Relaxed structures: P63/mmc AuSn(10-10) on P42/mnm MnO2(100)

1 cell of AuSn(10-10) on 2 of MnO2(100), with [1-210] along [010]; the film is strained by +2.5% and +1.1% in the plane and −2.3% along its normal. The learned potential PET-MAD placed the film on the substrate, for up to three pairs of terminations. DFT then relaxed up to 6 Å on each side of the interface, with the rest of the substrate held and the rest of the film rigid, and the same atoms of each slab alone.

The interface (8 Au, 20 Mn, 40 O and 8 Sn atoms), relaxed in r2SCAN+rVV10:
76
Lattice="0 4.3807 0 -5.7249 0 0 0 0 50.4" pbc="T T F"
O -2.865 2.79 6.751
O -0.003 2.79 6.751
Mn -4.296 2.264 7.725
Mn -1.433 2.264 7.725
O -5.723 1.186 8.496
O -2.861 1.186 8.496
O -4.294 3.455 9.12
O -1.432 3.455 9.12
Mn -2.862 4.377 9.932
Mn 0 4.377 9.932
O -4.293 0.852 10.779
O -1.431 0.852 10.779
O -2.863 3.041 11.29
O 0 3.041 11.29
Mn -4.294 2.19 12.145
Mn -1.431 2.19 12.145
O -2.862 1.333 13.002
O 0 1.333 13.002
O -4.294 3.524 13.479
O -1.431 3.524 13.479
Mn -2.862 0 14.336
Mn 0 0 14.336
O -4.294 0.857 15.192
O -1.431 0.857 15.192
O -2.862 3.047 15.669
O 0 3.047 15.669
Mn -4.294 2.19 16.526
Mn -1.431 2.19 16.526
O -2.862 1.333 17.383
O 0 1.333 17.383
O -4.294 3.524 17.86
O -1.431 3.524 17.86
Mn -2.862 0 18.716
Mn 0 0 18.716
O -4.294 0.857 19.573
O -1.431 0.857 19.573
O -2.862 3.047 20.05
O 0 3.047 20.05
Mn -4.294 2.19 20.907
Mn -1.431 2.19 20.907
O -2.862 1.333 21.764
O 0 1.333 21.764
O -4.294 3.524 22.24
O -1.431 3.524 22.24
Mn -2.862 0 23.097
Mn 0 0 23.097
O -4.292 0.866 23.933
O -1.436 0.866 23.941
O -2.864 3.079 24.468
O -0.007 3.061 24.469
Mn -4.283 2.176 25.269
Mn -1.455 2.182 25.31
O -2.876 1.321 26.12
O -0.002 1.263 26.126
O -4.324 3.363 26.723
O -1.415 3.383 26.753
Mn -5.678 0.017 27.415
Mn -2.901 4.307 27.516
O -4.359 0.519 28.534
O -1.408 0.662 28.522
Sn -1.357 0.815 30.513
Au -5.656 2.999 31.529
Au -2.835 3.001 31.498
Sn -4.244 0.798 32.604
Sn -1.404 2.941 34.038
Au -5.685 0.745 35.143
Au -2.85 0.744 35.147
Sn -4.271 2.935 36.333
Sn -1.407 0.742 37.633
Au -5.698 2.934 38.816
Au -2.837 2.935 38.816
Sn -4.269 0.745 39.909
Sn -1.402 2.941 41.344
Au -5.708 0.75 42.383
Au -2.828 0.753 42.378
Sn -4.267 2.944 43.465

The strained slab of P63/mmc AuSn(10-10) alone (8 Au and 8 Sn atoms), relaxed in r2SCAN+rVV10:
16
Lattice="0 4.3807 0 -5.7249 0 0 0 0 26.88" pbc="T T F"
Sn -1.414 0.725 6.907
Au -5.702 2.915 8.041
Au -2.852 2.915 8.039
Sn -4.276 0.724 9.056
Sn -1.416 2.908 10.496
Au -5.692 0.717 11.61
Au -2.863 0.717 11.611
Sn -4.279 2.907 12.779
Sn -1.416 0.714 14.08
Au -5.707 2.906 15.262
Au -2.845 2.906 15.262
Sn -4.278 0.717 16.356
Sn -1.411 2.913 17.791
Au -5.717 0.722 18.829
Au -2.837 0.725 18.824
Sn -4.276 2.916 19.912
